Relaxed structures from a DFT study of Ce in place of Hf at the 180° domain wall on (100) in polar orthorhombic (Pca21) Hf0.5Zr0.5O2

They can include metastable forms and reference structures, such as a clean host or a free molecule. Learned potentials proposed many of the starting structures, and made any amorphous part.

The defect with the wall at one place (CeHf31O128Zr32), relaxed in r2SCAN+rVV10:
192
Lattice="5.0629 5.039 0 -5.0629 5.039 0 -0.0854 -0.0874 41.9046" pbc="T T T"
Hf 0.092 4.945 0.171
Hf 0.091 9.985 0.171
O -2.842 5.791 0.596
O 2.222 5.791 0.596
O -1.247 3.437 1.266
O -1.247 8.476 1.265
O 1.269 3.604 1.373
O 1.269 8.643 1.373
O -0.49 0.808 1.933
O -0.49 5.848 1.933
Zr -2.436 4.914 2.45
Zr 2.627 4.915 2.45
Hf 0.052 2.579 2.781
Hf 0.051 7.618 2.781
O -3.119 6.665 3.235
O 1.944 6.665 3.234
O -1.187 3.951 3.861
O 3.876 3.951 3.861
O -3.739 3.94 3.996
O 1.324 3.94 3.996
O -0.611 1.577 4.521
O -0.611 6.616 4.521
Zr -2.472 2.566 5.059
Zr -2.471 7.605 5.059
Hf 0.06 4.905 5.397
Hf 0.06 9.944 5.397
O -3.159 5.879 5.881
O 1.904 5.879 5.881
O -1.199 3.536 6.461
O -1.199 8.575 6.461
O 1.317 3.537 6.618
O 1.317 8.576 6.618
O -0.622 0.866 7.141
O -0.622 5.905 7.141
Zr -2.477 4.914 7.68
Zr 2.586 4.914 7.68
Hf 0.051 2.572 8.014
Hf 0.051 7.611 8.014
O -3.169 6.637 8.507
O 1.894 6.637 8.507
O -1.206 3.938 9.076
O 3.857 3.938 9.076
O -3.754 3.943 9.234
O 1.309 3.943 9.234
O -0.627 1.572 9.764
O -0.627 6.611 9.764
Zr -2.486 2.562 10.298
Zr -2.486 7.601 10.298
Hf 0.048 4.904 10.634
Hf 0.047 9.943 10.634
O -3.168 5.872 11.124
O 1.895 5.872 11.124
O -1.212 3.538 11.695
O -1.213 8.577 11.695
O 1.302 3.528 11.843
O 1.302 8.567 11.843
O -0.618 0.854 12.402
O -0.618 5.893 12.402
Zr -2.49 4.908 12.915
Zr 2.573 4.908 12.915
Hf 0.046 2.573 13.251
Hf 0.046 7.612 13.251
O -3.143 6.664 13.72
O 1.92 6.664 13.72
O -1.227 3.917 14.318
O 3.836 3.916 14.318
O -3.776 3.966 14.429
O 1.288 3.966 14.429
O -0.532 1.616 15.073
O -0.532 6.655 15.073
Zr -2.506 2.555 15.524
Zr 2.557 2.554 15.524
Hf 0.068 4.885 15.85
Hf 0.067 9.925 15.85
O -2.885 5.736 16.228
O 2.179 5.736 16.228
O 1.194 3.329 16.993
O -1.323 3.663 16.984
O 1.193 8.368 16.992
O -1.323 8.701 16.984
O 0.174 0.726 17.714
O 0.177 5.764 17.714
Zr -2.718 4.904 18.132
Zr 2.344 4.904 18.132
Hf -0.161 2.568 18.455
Hf -0.16 7.606 18.454
O -2.128 6.702 18.859
O 2.933 6.703 18.858
O -3.956 3.978 19.543
O 1.107 3.98 19.547
O -1.411 3.93 19.665
O 3.652 3.93 19.662
O 0.477 1.615 20.218
O 0.475 6.655 20.219
Zr 2.364 2.578 20.73
Zr 2.362 7.618 20.73
Hf -0.158 4.916 21.065
Hf 4.905 4.913 21.062
O -2.016 5.882 21.533
O 3.045 5.878 21.53
O 1.101 3.546 22.137
O 1.1 8.585 22.127
O -1.416 3.55 22.29
O -1.415 8.584 22.289
O 0.519 0.879 22.806
O 0.523 5.912 22.815
Zr -2.693 4.922 23.346
Zr 2.38 4.925 23.346
Hf -0.147 2.585 23.677
Hf -0.152 7.616 23.69
O -1.99 6.634 24.189
O 3.082 6.645 24.17
O -3.966 3.949 24.719
O 1.107 3.953 24.748
O -1.417 3.956 24.915
O 3.649 3.957 24.9
O 0.55 1.587 25.424
O 0.527 6.62 25.454
Zr -2.679 2.578 25.965
Zr 2.395 2.577 25.973
Hf -0.136 4.874 26.306
Hf 4.9 4.953 26.293
O 3.078 5.933 26.814
O -1.9 5.967 26.897
O 1.15 8.671 27.3
O 1.109 3.484 27.382
O -1.403 3.556 27.547
O 3.615 3.626 27.484
O 0.597 5.787 28.047
O 0.481 0.853 28.093
Zr -2.713 4.898 28.621
Zr 2.397 4.92 28.635
Ce -0.188 7.548 28.923
Hf -0.154 2.581 28.963
O 3.014 6.678 29.445
O -2.181 6.635 29.516
O 1.097 3.944 30.028
O -3.931 4.02 30.109
O -1.405 3.967 30.184
O 3.604 3.976 30.238
O 0.42 1.625 30.764
O 0.571 6.577 30.786
Zr -2.665 2.589 31.282
Zr 2.324 2.571 31.301
Hf -0.163 4.896 31.625
Hf 4.901 4.917 31.624
O -1.998 5.89 32.11
O 3.057 5.899 32.127
O 1.088 3.55 32.689
O 1.099 8.572 32.688
O -1.418 3.542 32.839
O -1.425 8.587 32.844
O 0.533 0.879 33.364
O 0.504 5.9 33.385
Zr -2.686 4.921 33.906
Zr 2.372 4.93 33.907
Hf -0.159 7.618 34.237
Hf -0.158 2.575 34.25
O -2.003 6.647 34.735
O 3.069 6.647 34.74
O -3.961 3.946 35.303
O 1.102 3.941 35.304
O -1.413 3.954 35.457
O 3.649 3.955 35.458
O 0.52 1.58 35.996
O 0.521 6.622 35.997
Zr -2.686 2.574 36.526
Zr 2.38 2.574 36.523
Hf -0.148 4.913 36.862
Hf 4.913 4.909 36.863
O -1.999 5.879 37.352
O 3.062 5.879 37.353
O 1.109 3.551 37.926
O 1.109 8.59 37.927
O -1.412 3.527 38.054
O -1.411 8.565 38.054
O 0.488 0.846 38.645
O 0.488 5.885 38.646
Zr -2.657 4.912 39.138
Zr 2.406 4.912 39.137
Hf -0.175 2.58 39.472
Hf -0.175 7.619 39.473
O -2.13 6.715 39.933
O 2.932 6.715 39.933
O -3.875 3.861 40.551
O 1.188 3.86 40.55
O -1.332 4.073 40.65
O 3.731 4.073 40.65
O 0.164 1.669 41.288
O 0.165 6.708 41.288
Zr -2.664 2.531 41.75
Zr 2.399 2.53 41.751

The defect with the wall at one place (CeHf31O128Zr32), relaxed in r2SCAN+rVV10:
192
Lattice="5.0629 5.039 0 -5.0629 5.039 0 -0.0854 -0.0874 41.9046" pbc="T T T"
Hf 0.103 4.935 0.138
Hf 0.103 9.974 0.139
O -2.832 5.782 0.563
O 2.232 5.782 0.563
O -1.234 3.429 1.233
O -1.234 8.468 1.231
O 1.282 3.595 1.342
O 1.282 8.633 1.341
O -0.479 0.8 1.9
O -0.479 5.839 1.9
Zr -2.424 4.907 2.418
Zr 2.639 4.907 2.418
Hf 0.064 2.57 2.749
Hf 0.064 7.609 2.747
O -3.108 6.656 3.202
O 1.954 6.656 3.203
O -1.173 3.944 3.829
O 3.89 3.943 3.824
O -3.725 3.932 3.965
O 1.337 3.933 3.967
O -0.602 1.568 4.486
O -0.6 6.607 4.487
Zr -2.458 2.56 5.027
Zr -2.457 7.599 5.026
Hf 0.073 4.901 5.366
Hf 0.073 9.937 5.362
O -3.149 5.875 5.85
O 1.912 5.878 5.852
O -1.186 3.533 6.428
O -1.184 8.572 6.418
O 1.331 3.534 6.591
O 1.331 8.569 6.59
O -0.614 0.871 7.101
O -0.617 5.903 7.109
Zr -2.466 4.912 7.647
Zr 2.607 4.909 7.647
Hf 0.062 2.57 7.977
Hf 0.067 7.601 7.989
O -3.173 6.627 8.477
O 1.9 6.617 8.496
O -1.19 3.938 9.046
O 3.882 3.933 9.015
O -3.733 3.942 9.201
O 1.333 3.942 9.216
O -0.638 1.571 9.723
O -0.615 6.603 9.752
Zr -2.479 2.564 10.275
Zr -2.468 7.604 10.266
Hf -4.982 4.941 10.594
Hf 0.053 4.861 10.607
O -3.164 5.921 11.119
O 1.815 5.955 11.2
O -1.232 8.659 11.6
O -1.192 3.472 11.681
O 1.321 3.544 11.848
O 1.366 8.653 11.786
O -0.681 5.776 12.347
O -0.565 0.842 12.393
Zr -2.48 4.909 12.937
Zr 2.631 4.887 12.923
Ce 0.106 7.536 13.224
Hf 0.072 2.57 13.265
O -3.097 6.667 13.748
O 2.098 6.623 13.819
O -1.179 3.933 14.329
O 3.85 4.01 14.41
O -3.685 3.966 14.541
O 1.324 3.957 14.486
O -0.503 1.615 15.065
O -0.654 6.568 15.086
Zr -2.407 2.563 15.603
Zr 2.583 2.58 15.583
Hf -4.982 4.909 15.925
Hf 0.081 4.886 15.926
O -3.14 5.892 16.43
O 1.914 5.883 16.413
O -1.17 3.542 16.989
O -1.181 8.564 16.989
O 1.337 3.536 17.143
O 1.343 8.581 17.148
O -0.619 0.873 17.662
O -0.588 5.892 17.683
Zr -2.454 4.924 18.21
Zr 2.604 4.915 18.209
Hf 0.074 7.61 18.537
Hf 0.073 2.568 18.551
O -3.156 6.638 19.044
O 1.916 6.638 19.039
O -1.185 3.936 19.605
O 3.878 3.941 19.604
O -3.732 3.944 19.768
O 1.331 3.944 19.766
O -0.611 1.571 20.288
O -0.613 6.613 20.289
Zr -2.465 2.567 20.829
Zr -2.462 7.606 20.832
Hf -4.996 4.906 21.163
Hf 0.065 4.91 21.162
O -3.156 5.883 21.659
O 1.905 5.882 21.658
O -1.192 3.544 22.223
O -1.191 8.582 22.225
O 1.323 3.537 22.384
O 1.323 8.576 22.384
O -0.614 0.87 22.912
O -0.614 5.909 22.913
Zr -2.472 4.918 23.448
Zr 2.591 4.918 23.448
Hf 0.061 2.576 23.782
Hf 0.061 7.615 23.784
O -3.155 6.647 24.273
O 1.908 6.646 24.273
O -1.199 3.941 24.844
O 3.864 3.942 24.844
O -3.747 3.952 24.992
O 1.315 3.953 24.992
O -0.605 1.587 25.551
O -0.605 6.626 25.551
Zr -2.476 2.571 26.065
Zr 2.586 2.572 26.065
Hf -5.003 4.907 26.399
Hf 0.059 4.907 26.401
O -3.13 5.855 26.868
O 1.932 5.855 26.87
O -1.214 3.564 27.467
O -1.214 8.602 27.467
O 1.299 3.514 27.579
O 1.302 8.554 27.579
O -0.519 0.823 28.221
O -0.521 5.867 28.223
Zr -2.494 4.928 28.674
Zr 2.57 4.922 28.673
Hf 0.075 2.593 28.999
Hf 0.086 7.634 29
O -2.882 6.783 29.379
O 2.199 6.782 29.377
O -1.31 3.823 30.132
O 3.752 3.813 30.132
O -3.856 4.15 30.143
O 1.205 4.15 30.143
O 0.176 1.714 30.865
O 0.196 6.755 30.865
Zr -2.701 2.576 31.282
Zr 2.352 2.576 31.281
Hf -0.146 4.915 31.605
Hf 4.912 4.908 31.604
O -2.116 5.817 32.006
O 2.94 5.813 32.008
O 1.119 3.501 32.698
O 1.121 8.538 32.697
O -1.398 3.548 32.808
O -1.399 8.586 32.808
O 0.483 0.823 33.371
O 0.482 5.862 33.374
Zr -2.686 4.901 33.878
Zr 2.376 4.9 33.879
Hf -0.148 2.566 34.214
Hf -0.148 7.606 34.214
O -2.014 6.644 34.677
O 3.049 6.644 34.676
O -3.95 3.936 35.287
O 1.113 3.935 35.288
O -1.403 3.937 35.426
O 3.66 3.937 35.426
O 0.518 1.574 35.972
O 0.518 6.614 35.973
Zr -2.676 2.559 36.491
Zr 2.386 2.559 36.492
Hf -0.139 4.896 36.833
Hf -0.138 9.934 36.833
O -1.998 5.861 37.312
O 3.066 5.861 37.312
O 1.121 3.534 37.899
O 1.122 8.573 37.899
O -1.401 3.512 38.021
O -1.401 8.551 38.021
O 0.494 0.829 38.616
O 0.494 5.868 38.616
Zr -2.647 4.898 39.105
Zr 2.416 4.898 39.105
Hf -0.164 2.567 39.44
Hf -0.163 7.606 39.44
O -2.123 6.704 39.898
O 2.939 6.704 39.898
O -3.863 3.849 40.52
O 1.199 3.848 40.52
O -1.32 4.061 40.616
O 3.743 4.061 40.616
O 0.169 1.658 41.257
O 0.171 6.697 41.257
Zr -2.65 2.52 41.718
Zr 2.412 2.52 41.718

The defect with the wall at one place (CeHf31O128Zr32), relaxed in r2SCAN+rVV10:
192
Lattice="5.0629 5.039 0 -5.0629 5.039 0 -0.0854 -0.0874 41.9046" pbc="T T T"
Hf -4.965 4.944 0.162
Hf 0.098 4.944 0.162
O -2.834 5.79 0.587
O 2.229 5.79 0.587
O -1.24 3.436 1.256
O -1.24 8.475 1.257
O 1.276 3.603 1.364
O 1.276 8.642 1.364
O -0.483 0.807 1.924
O -0.483 5.846 1.924
Zr -2.429 4.914 2.441
Zr 2.634 4.914 2.441
Hf 0.058 2.578 2.772
Hf 0.058 7.617 2.772
O -3.112 6.664 3.225
O 1.951 6.664 3.225
O -1.18 3.951 3.852
O 3.883 3.951 3.852
O -3.732 3.94 3.987
O 1.331 3.94 3.987
O -0.604 1.577 4.512
O -0.604 6.615 4.512
Zr -2.465 2.566 5.049
Zr -2.465 7.605 5.049
Hf 0.067 4.905 5.388
Hf 0.067 9.944 5.388
O -3.152 5.879 5.872
O 1.911 5.879 5.872
O -1.193 3.536 6.452
O -1.193 8.575 6.452
O 1.323 3.537 6.609
O 1.323 8.576 6.609
O -0.616 0.866 7.131
O -0.616 5.905 7.131
Zr -2.47 4.914 7.67
Zr 2.593 4.914 7.67
Hf 0.057 2.572 8.005
Hf 0.057 7.611 8.005
O -3.163 6.637 8.497
O 1.9 6.637 8.497
O -1.2 3.938 9.067
O 3.863 3.938 9.067
O -3.748 3.943 9.225
O 1.315 3.943 9.225
O -0.621 1.572 9.754
O -0.621 6.611 9.755
Zr -2.48 2.563 10.289
Zr -2.48 7.601 10.289
Hf 0.054 4.904 10.624
Hf 0.053 9.943 10.624
O -3.162 5.872 11.114
O 1.901 5.872 11.114
O -1.206 3.538 11.686
O -1.207 8.577 11.686
O 1.308 3.529 11.833
O 1.308 8.567 11.832
O -0.612 0.854 12.392
O -0.611 5.893 12.392
Zr -2.484 4.909 12.906
Zr 2.579 4.909 12.906
Hf 0.052 2.573 13.242
Hf 0.052 7.612 13.24
O -3.135 6.666 13.708
O 1.925 6.665 13.709
O -1.221 3.917 14.309
O 3.841 3.916 14.308
O -3.771 3.968 14.417
O 1.292 3.966 14.421
O -0.525 1.616 15.062
O -0.525 6.654 15.064
Zr -2.5 2.555 15.512
Zr 2.562 2.554 15.514
Hf 0.076 4.888 15.841
Hf 0.069 9.921 15.839
O -2.882 5.738 16.218
O 2.192 5.733 16.214
O 1.2 3.329 16.985
O -1.317 3.667 16.976
O 1.197 8.366 16.975
O -1.317 8.694 16.977
O 0.177 0.732 17.701
O 0.198 5.764 17.71
Zr -2.723 4.901 18.119
Zr 2.35 4.906 18.122
Hf -0.157 2.571 18.44
Hf -0.155 7.602 18.456
O 2.941 6.707 18.843
O -2.118 6.687 18.865
O -3.963 3.978 19.514
O 1.111 3.979 19.541
O 3.651 3.937 19.644
O -1.414 3.938 19.658
O 0.488 1.622 20.209
O 0.468 6.654 20.243
Zr 2.374 2.581 20.724
Zr 2.367 7.623 20.718
Hf 4.889 4.947 21.047
Hf -0.149 4.871 21.061
O 3.039 5.914 21.536
O -1.946 5.944 21.617
O 1.102 3.477 22.148
O 1.141 8.664 22.069
O 3.605 3.621 22.232
O -1.412 3.552 22.295
O 0.564 5.772 22.813
O 0.453 0.842 22.852
Zr -2.724 4.896 23.372
Zr 2.382 4.916 23.384
Hf -0.164 2.579 23.717
Ce -0.195 7.551 23.678
O 2.992 6.681 24.186
O -2.198 6.638 24.258
O 1.088 3.945 24.785
O -3.94 4.022 24.865
O -1.415 3.966 24.934
O 3.593 3.977 24.989
O 0.406 1.626 25.517
O 0.557 6.58 25.542
Zr -2.675 2.588 26.032
Zr 2.314 2.571 26.051
Hf -0.172 4.894 26.376
Hf 4.891 4.917 26.377
O -2.009 5.89 26.859
O 3.046 5.899 26.878
O 1.079 3.548 27.441
O 1.09 8.57 27.441
O -1.427 3.543 27.592
O -1.435 8.588 27.597
O 0.525 0.878 28.113
O 0.495 5.897 28.134
Zr -2.696 4.921 28.658
Zr 2.362 4.93 28.66
Hf -0.164 2.575 29.001
Hf -0.165 7.616 28.988
O -2.007 6.643 29.489
O 3.065 6.643 29.494
O -3.969 3.946 30.054
O 1.093 3.941 30.055
O -1.422 3.948 30.217
O 3.64 3.948 30.218
O 0.521 1.575 30.737
O 0.522 6.618 30.738
Zr -2.692 2.571 31.282
Zr 2.374 2.57 31.279
Hf -0.156 4.915 31.612
Hf 4.906 4.911 31.612
O -1.994 5.888 32.11
O 3.068 5.888 32.11
O 1.1 3.547 32.673
O 1.1 8.586 32.675
O -1.415 3.542 32.837
O -1.415 8.58 32.837
O 0.528 0.875 33.358
O 0.528 5.914 33.358
Zr -2.682 4.921 33.899
Zr 2.381 4.921 33.899
Hf -0.151 2.578 34.232
Hf -0.151 7.617 34.233
O -1.99 6.644 34.728
O 3.072 6.644 34.728
O -3.955 3.943 35.294
O 1.108 3.942 35.293
O -1.408 3.952 35.451
O 3.655 3.952 35.451
O 0.528 1.579 35.986
O 0.529 6.617 35.986
Zr -2.677 2.571 36.515
Zr 2.385 2.571 36.516
Hf -0.142 4.91 36.854
Hf 4.921 4.91 36.854
O -1.992 5.878 37.344
O 3.071 5.878 37.344
O 1.116 3.55 37.917
O 1.116 8.588 37.917
O -1.405 3.525 38.045
O -1.405 8.564 38.046
O 0.496 0.845 38.636
O 0.496 5.884 38.636
Zr -2.65 4.91 39.129
Zr 2.413 4.91 39.129
Hf -0.168 2.578 39.463
Hf -0.168 7.617 39.463
O -2.124 6.714 39.924
O 2.939 6.714 39.924
O -3.868 3.859 40.541
O 1.194 3.859 40.541
O -1.325 4.072 40.641
O 3.738 4.072 40.641
O 0.172 1.667 41.279
O 0.172 6.707 41.279
Zr -2.657 2.529 41.741
Zr 2.406 2.529 41.741

The defect with the wall at one place (CeHf31O128Zr32), relaxed in r2SCAN+rVV10:
192
Lattice="5.0629 5.039 0 -5.0629 5.039 0 -0.0854 -0.0874 41.9046" pbc="T T T"
Hf -4.964 4.944 0.162
Hf 0.099 4.944 0.162
O -2.833 5.791 0.587
O 2.23 5.791 0.587
O -1.238 3.438 1.257
O -1.238 8.477 1.257
O 1.278 3.605 1.364
O 1.278 8.644 1.364
O -0.481 0.81 1.924
O -0.481 5.849 1.924
Zr -2.428 4.917 2.442
Zr 2.635 4.917 2.442
Hf 0.06 2.58 2.772
Hf 0.06 7.619 2.772
O -3.111 6.667 3.226
O 1.952 6.667 3.226
O -1.178 3.955 3.852
O 3.885 3.955 3.852
O -3.73 3.943 3.988
O 1.333 3.943 3.988
O -0.603 1.581 4.512
O -0.603 6.619 4.512
Zr -2.462 2.571 5.05
Zr -2.462 7.61 5.05
Hf 0.069 4.91 5.388
Hf 0.069 9.949 5.388
O -3.151 5.885 5.873
O 1.912 5.885 5.873
O -1.19 3.542 6.452
O -1.19 8.581 6.452
O 1.327 3.544 6.612
O 1.327 8.583 6.612
O -0.615 0.873 7.13
O -0.615 5.912 7.13
Zr -2.467 4.921 7.672
Zr 2.596 4.921 7.672
Hf 0.06 2.578 8.005
Hf 0.06 7.617 8.005
O -3.163 6.642 8.5
O 1.9 6.642 8.5
O -1.197 3.946 9.067
O 3.866 3.946 9.067
O -3.744 3.948 9.23
O 1.319 3.948 9.231
O -0.624 1.578 9.749
O -0.624 6.617 9.75
Zr -2.476 2.571 10.292
Zr -2.476 7.61 10.292
Hf 0.054 4.913 10.625
Hf 0.054 9.953 10.625
O -3.169 5.888 11.12
O 1.894 5.888 11.12
O -1.203 3.548 11.686
O -1.203 8.587 11.686
O 1.312 3.543 11.847
O 1.312 8.581 11.846
O -0.626 0.875 12.375
O -0.625 5.914 12.375
Zr -2.483 4.923 12.91
Zr 2.58 4.923 12.909
Hf 0.051 2.581 13.247
Hf 0.051 7.62 13.244
O -3.164 6.653 13.735
O 1.897 6.652 13.735
O -1.209 3.947 14.307
O 3.854 3.946 14.305
O -3.758 3.958 14.453
O 1.305 3.957 14.456
O -0.615 1.591 15.013
O -0.614 6.631 15.013
Zr -2.487 2.577 15.526
Zr 2.579 2.578 15.527
Hf 0.052 4.916 15.864
Hf 0.049 9.948 15.862
O -3.142 5.861 16.33
O 1.928 5.856 16.327
O -1.222 3.57 16.928
O -1.221 8.607 16.931
O 1.294 3.52 17.043
O 1.288 8.553 17.036
O -0.53 0.834 17.684
O -0.523 5.871 17.69
Zr -2.507 4.93 18.128
Zr 2.564 4.932 18.134
Hf 0.075 2.601 18.454
Hf 0.079 7.637 18.478
O -2.884 6.782 18.845
O 2.177 6.791 18.835
O -1.319 3.832 19.592
O 3.745 3.825 19.59
O -3.87 4.17 19.586
O 1.202 4.155 19.607
O 0.172 1.739 20.329
O 0.191 6.757 20.366
Zr 2.347 2.581 20.747
Zr 2.364 7.631 20.739
Hf -0.15 4.88 21.068
Hf 4.891 4.946 21.063
O -2.082 5.869 21.546
O 2.92 5.855 21.488
O 1.152 8.626 22.103
O 1.115 3.446 22.18
O 3.612 3.621 22.225
O -1.401 3.551 22.288
O 0.409 0.801 22.878
O 0.494 5.718 22.858
Zr -2.724 4.88 23.377
Zr 2.365 4.899 23.385
Hf -0.169 2.567 23.719
Ce -0.188 7.552 23.681
O -2.214 6.641 24.23
O 2.963 6.68 24.165
O 1.085 3.934 24.799
O -3.939 4.018 24.877
O -1.417 3.951 24.932
O 3.59 3.97 24.985
O 0.395 1.619 25.521
O 0.547 6.577 25.55
Zr -2.68 2.577 26.033
Zr 2.312 2.561 26.047
Hf -0.172 4.882 26.376
Hf 4.888 4.906 26.379
O -2.017 5.876 26.849
O 3.039 5.886 26.874
O 1.079 3.535 27.443
O 1.09 8.558 27.445
O -1.428 3.534 27.59
O -1.436 8.577 27.594
O 0.52 0.866 28.114
O 0.489 5.884 28.136
Zr -2.697 4.911 28.656
Zr 2.36 4.919 28.659
Hf -0.165 2.566 29
Hf -0.166 7.607 28.988
O -2.011 6.635 29.485
O 3.062 6.635 29.491
O -3.97 3.939 30.054
O 1.093 3.933 30.056
O -1.423 3.94 30.215
O 3.639 3.94 30.216
O 0.519 1.568 30.737
O 0.52 6.611 30.738
Zr -2.693 2.564 31.281
Zr 2.373 2.563 31.279
Hf -0.157 4.907 31.611
Hf 4.905 4.903 31.611
O -1.995 5.88 32.108
O 3.067 5.881 32.109
O 1.1 3.541 32.673
O 1.099 8.579 32.674
O -1.416 3.536 32.835
O -1.416 8.574 32.836
O 0.527 0.869 33.357
O 0.526 5.908 33.358
Zr -2.682 4.916 33.898
Zr 2.38 4.915 33.898
Hf -0.151 2.572 34.231
Hf -0.151 7.611 34.233
O -1.991 6.639 34.728
O 3.071 6.639 34.728
O -3.956 3.938 35.293
O 1.107 3.938 35.293
O -1.408 3.947 35.45
O 3.655 3.947 35.45
O 0.528 1.575 35.986
O 0.528 6.614 35.986
Zr -2.677 2.567 36.515
Zr 2.385 2.567 36.515
Hf -0.142 4.906 36.854
Hf 4.92 4.906 36.854
O -1.992 5.875 37.344
O 3.071 5.875 37.344
O 1.116 3.547 37.917
O 1.116 8.586 37.917
O -1.405 3.522 38.045
O -1.405 8.561 38.045
O 0.495 0.842 38.636
O 0.495 5.881 38.636
Zr -2.65 4.909 39.128
Zr 2.413 4.909 39.128
Hf -0.167 2.577 39.463
Hf -0.167 7.616 39.463
O -2.124 6.713 39.924
O 2.939 6.713 39.924
O -3.868 3.858 40.542
O 1.195 3.858 40.542
O -1.324 4.071 40.64
O 3.739 4.071 40.641
O 0.171 1.667 41.279
O 0.171 6.707 41.279
Zr -2.655 2.53 41.741
Zr 2.408 2.53 41.741

The defect with the wall at one place (CeHf31O128Zr32), relaxed in r2SCAN+rVV10:
192
Lattice="5.0629 5.039 0 -5.0629 5.039 0 -0.0854 -0.0874 41.9046" pbc="T T T"
Hf -4.947 4.941 0.159
Hf 0.116 4.941 0.159
O -2.817 5.785 0.584
O 2.245 5.785 0.584
O -1.224 3.431 1.254
O -1.224 8.47 1.254
O 1.292 3.599 1.362
O 1.292 8.638 1.362
O -0.468 0.803 1.921
O -0.468 5.842 1.921
Zr -2.414 4.909 2.438
Zr 2.648 4.909 2.438
Hf 0.072 2.573 2.768
Hf 0.072 7.612 2.768
O -3.1 6.659 3.222
O 1.963 6.659 3.222
O -1.167 3.945 3.849
O 3.896 3.945 3.849
O -3.719 3.934 3.985
O 1.344 3.934 3.985
O -0.593 1.571 4.508
O -0.593 6.61 4.508
Zr -2.453 2.56 5.046
Zr -2.453 7.599 5.046
Hf 0.077 4.899 5.384
Hf 0.077 9.938 5.384
O -3.144 5.875 5.869
O 1.919 5.875 5.869
O -1.183 3.53 6.447
O -1.183 8.569 6.447
O 1.333 3.532 6.608
O 1.333 8.571 6.608
O -0.611 0.861 7.124
O -0.61 5.899 7.124
Zr -2.462 4.908 7.667
Zr 2.601 4.908 7.667
Hf 0.064 2.565 8
Hf 0.064 7.604 8
O -3.162 6.627 8.496
O 1.901 6.627 8.496
O -1.194 3.931 9.062
O 3.869 3.931 9.061
O -3.74 3.932 9.228
O 1.322 3.932 9.228
O -0.625 1.562 9.741
O -0.625 6.601 9.742
Zr -2.475 2.554 10.287
Zr -2.475 7.592 10.287
Hf 0.053 4.898 10.619
Hf 0.053 9.937 10.619
O -3.174 5.875 11.118
O 1.888 5.875 11.118
O -1.204 3.532 11.679
O -1.204 8.571 11.678
O 1.311 3.529 11.848
O 1.311 8.567 11.847
O -0.637 0.861 12.36
O -0.637 5.899 12.361
Zr -2.486 4.905 12.907
Zr 2.577 4.906 12.906
Hf 0.042 2.562 13.239
Hf 0.043 7.6 13.237
O -3.186 6.623 13.737
O 1.877 6.623 13.738
O -1.215 3.926 14.3
O 3.848 3.924 14.295
O -3.762 3.93 14.465
O 1.3 3.931 14.468
O -0.647 1.556 14.98
O -0.646 6.596 14.983
Zr -2.497 2.55 15.525
Zr -2.496 7.589 15.525
Hf 0.034 4.896 15.861
Hf 0.033 9.932 15.855
O -3.192 5.867 16.355
O 1.87 5.869 16.356
O -1.225 3.53 16.92
O -1.223 8.569 16.909
O 1.29 3.522 17.084
O 1.288 8.555 17.081
O -0.65 0.861 17.603
O -0.653 5.894 17.617
Zr -2.51 4.902 18.141
Zr 2.565 4.897 18.141
Hf 0.024 2.561 18.476
Hf 0.029 7.595 18.486
O -3.199 6.628 18.972
O 1.868 6.615 18.982
O -1.234 3.927 19.544
O 3.839 3.917 19.513
O -3.776 3.944 19.673
O 1.289 3.942 19.696
O -0.651 1.576 20.243
O -0.616 6.617 20.298
Zr -2.535 2.553 20.76
Zr 2.55 2.567 20.759
Hf 0.016 4.842 21.1
Hf -5.004 4.929 21.091
O -3.111 5.859 21.58
O 1.834 5.892 21.66
O -1.302 8.698 22.096
O -1.274 3.475 22.179
O 1.293 8.59 22.235
O 1.251 3.468 22.301
O -0.421 0.787 22.946
O -0.545 5.637 22.956
Zr -2.527 4.905 23.403
Zr 2.573 4.91 23.412
Hf -0.009 2.612 23.734
Ce 0.013 7.538 23.7
O -2.628 6.791 24.133
O 2.445 6.763 24.174
O -1.315 3.849 24.916
O 1.189 4.134 24.862
O -3.835 4.162 24.913
O 3.709 3.924 24.969
O 0.287 1.711 25.574
O 0.337 6.722 25.679
Zr 2.356 2.589 26.041
Zr -2.676 2.588 26.068
Hf -0.132 4.891 26.393
Hf 4.934 4.93 26.379
O -2.054 5.854 26.799
O 3.011 5.868 26.842
O 1.126 3.523 27.462
O 1.129 8.568 27.473
O -1.386 3.56 27.595
O -1.39 8.597 27.593
O 0.527 0.865 28.132
O 0.506 5.871 28.162
Zr -2.671 4.925 28.659
Zr 2.396 4.919 28.664
Hf -0.132 2.579 29.004
Hf -0.133 7.617 28.989
O 3.082 6.65 29.479
O -1.99 6.655 29.47
O 1.127 3.945 30.067
O -3.937 3.952 30.062
O -1.392 3.95 30.217
O 3.673 3.946 30.218
O 0.545 1.58 30.743
O 0.543 6.625 30.746
Zr -2.663 2.571 31.28
Zr 2.403 2.571 31.281
Hf -0.126 4.914 31.613
Hf 4.937 4.911 31.614
O -1.97 5.884 32.105
O 3.092 5.885 32.106
O 1.13 3.544 32.677
O 1.13 8.583 32.678
O -1.386 3.541 32.835
O -1.386 8.58 32.836
O 0.553 0.872 33.36
O 0.553 5.91 33.362
Zr -2.654 4.919 33.898
Zr 2.408 4.919 33.898
Hf -0.124 2.577 34.232
Hf -0.124 7.615 34.233
O -1.966 6.643 34.726
O 3.097 6.643 34.727
O -3.929 3.942 35.294
O 1.134 3.942 35.294
O -1.382 3.95 35.449
O 3.681 3.95 35.449
O 0.552 1.578 35.987
O 0.552 6.617 35.987
Zr -2.653 2.569 36.514
Zr 2.41 2.569 36.514
Hf -0.118 4.908 36.853
Hf -0.119 9.947 36.853
O -1.97 5.875 37.343
O 3.093 5.875 37.343
O 1.139 3.547 37.916
O 1.139 8.586 37.916
O -1.382 3.522 38.044
O -1.383 8.561 38.044
O 0.517 0.842 38.636
O 0.517 5.88 38.636
Zr -2.629 4.907 39.127
Zr 2.434 4.907 39.127
Hf -0.148 2.575 39.461
Hf -0.147 7.614 39.461
O -2.103 6.711 39.923
O 2.96 6.711 39.923
O -3.849 3.856 40.539
O 1.214 3.856 40.539
O -1.306 4.068 40.639
O 3.757 4.068 40.639
O 0.191 1.665 41.277
O 0.191 6.704 41.277
Zr -2.64 2.525 41.739
Zr 2.423 2.525 41.739
